Relaxed surfaces of TiCo7 (Fm-3m)

Miller indices refer to the conventional cell with roughly a = 7.1 Å. A slab's termination, or an adsorbate's site, needn't be the most stable one. Unless it was free, the lattice is the bulk crystal's, which may come from another functional.

A (111) slab (21 Co and 3 Ti atoms, net moment 31.3 μB), relaxed in r2SCAN with the first 8 atoms held:
24
Lattice="5.0409 0 0 -2.5205 4.3656 0 0 0 24.9897" pbc="T T F"
Co 1.26 0.728 11.466
Co 3.781 0.728 11.466
Ti 0 2.91 11.466
Co 2.52 2.91 11.466
Co 0 0 13.524
Co 2.52 0 13.524
Co -1.26 2.183 13.524
Co 1.26 2.183 13.524
Ti 0 0 7.16
Co 2.52 0 7.463
Co -1.26 2.183 7.463
Co 1.26 2.183 7.463
Co 0 1.416 9.379
Co -1.294 3.657 9.379
Co 1.294 3.657 9.379
Co 2.52 1.455 9.458
Co 0 1.44 15.563
Co -1.274 3.646 15.563
Co 1.274 3.646 15.563
Ti 2.52 1.455 15.667
Co 0 2.91 17.453
Co 1.243 0.718 17.622
Co 3.798 0.718 17.622
Co 2.52 2.93 17.622

A (110) slab (35 Co and 5 Ti atoms, net moment 52.7 μB), relaxed in r2SCAN:
40
Lattice="5.0409 0 0 0 7.1289 0 0 0 27.3023" pbc="T T F"
Co 1.277 1.882 7.657
Co 3.764 1.882 7.657
Ti 0 6.858 8.402
Co 2.52 3.741 8.582
Co 2.52 0.035 8.702
Co 0 3.631 8.801
Co 1.21 1.715 9.886
Co 3.831 1.715 9.886
Co 1.264 5.382 9.884
Co 3.777 5.382 9.884
Ti 2.52 3.529 11.083
Co 0 7.105 11.066
Co 2.52 0.006 11.186
Co 0 3.563 11.168
Co 1.258 1.771 12.4
Co 3.783 1.771 12.4
Co 1.269 5.327 12.392
Co 3.772 5.327 12.392
Co 2.52 3.549 13.651
Co 0 3.557 13.651
Ti 0 7.109 13.651
Co 2.52 7.118 13.651
Co 1.258 1.771 14.903
Co 3.783 1.771 14.903
Co 1.269 5.327 14.91
Co 3.772 5.327 14.91
Co 2.52 0.006 16.117
Co 0 3.563 16.134
Ti 2.52 3.529 16.22
Co 0 7.105 16.236
Co 1.21 1.715 17.416
Co 3.831 1.715 17.416
Co 1.264 5.382 17.418
Co 3.777 5.382 17.418
Co 0 3.631 18.501
Co 2.52 0.035 18.601
Co 2.52 3.741 18.72
Ti 0 6.858 18.9
Co 1.277 1.882 19.645
Co 3.764 1.882 19.645

A (331) slab (49 Co and 7 Ti atoms, net moment 74.2 μB), relaxed in r2SCAN with the first 20 atoms held:
56
Lattice="5.0409 0 0 2.5205 10.9864 0 0 0 26.1484" pbc="T T F"
Co 2.52 4.626 11.439
Co 5.041 4.626 11.439
Co 3.781 10.119 11.439
Co 6.301 10.119 11.439
Co 2.52 1.156 12.256
Ti 5.041 1.156 12.256
Co 3.781 6.65 12.256
Co 6.301 6.65 12.256
Co 1.26 3.18 13.074
Co 3.781 3.18 13.074
Co 2.52 8.673 13.074
Co 5.041 8.673 13.074
Ti 2.52 5.204 13.892
Co 5.041 5.204 13.892
Co 3.781 10.697 13.892
Co 6.301 10.697 13.892
Co 2.52 1.735 14.71
Co 5.041 1.735 14.71
Co 3.781 7.228 14.71
Co 6.301 7.228 14.71
Ti 0 0.002 7.316
Co 2.52 0.145 7.607
Co 1.237 2.02 8.284
Co 3.804 2.02 8.284
Co 5.041 7.432 8.296
Co 2.52 7.596 8.484
Ti 2.52 4.149 8.738
Co 3.777 9.574 8.938
Co 6.305 9.574 8.938
Co 5.041 4.007 9.049
Co 5.041 0.556 9.764
Co 3.78 6.013 9.799
Co 6.302 6.013 9.799
Co 2.52 0.583 9.904
Co 1.298 2.654 10.6
Co 3.743 2.654 10.6
Ti 5.041 8.088 10.583
Co 2.52 8.11 10.686
Co 1.242 3.719 15.536
Co 3.799 3.719 15.536
Co 2.52 9.228 15.473
Ti 5.041 9.225 15.597
Co 1.249 0.322 16.319
Co 3.792 0.322 16.319
Co 5.041 5.801 16.294
Co 2.52 5.846 16.363
Co 2.52 2.325 17.207
Co 3.777 7.709 17.176
Co 6.305 7.709 17.176
Ti 5.041 2.369 17.311
Co 1.295 4.442 17.768
Co 3.745 4.442 17.768
Co 2.52 9.697 17.753
Co 5.041 9.629 18.009
Co 1.289 0.586 18.573
Co 3.752 0.586 18.573

A (100) slab (21 Co and 3 Ti atoms, net moment 31.9 μB), relaxed in r2SCAN with the first 8 atoms held:
24
Lattice="5.0409 0 0 0 5.0409 0 0 0 23.6111" pbc="T T F"
Co 1.26 1.26 10.914
Co 3.781 1.26 10.914
Co 1.26 3.781 10.914
Co 3.781 3.781 10.914
Co 0 0 12.697
Co 2.52 0 12.697
Co 0 2.52 12.697
Ti 2.52 2.52 12.697
Co 1.271 1.271 7.387
Co 3.769 1.271 7.387
Co 1.271 3.769 7.387
Co 3.769 3.769 7.387
Ti 0 0 9.136
Co 2.52 0 9.115
Co 0 2.52 9.115
Co 2.52 2.52 9.152
Co 1.243 1.243 14.487
Co 3.798 1.243 14.487
Co 1.243 3.798 14.487
Co 3.798 3.798 14.487
Co 2.52 0 16.114
Co 0 2.52 16.114
Co 2.52 2.52 16.171
Ti 0 0 16.373
